Relaxed crystal structures

SrNb2O6 (P-31m), relaxed in r2SCAN:
{"group": "P-31m", "cell": {"a": 5.314, "c": 5.298}, "sites": [["Sr", "1a", 0, 0, 0], ["Nb", "2d", "1/3", "2/3", 0.5], ["O", "6k", 0.3818, 0, 0.293]]}
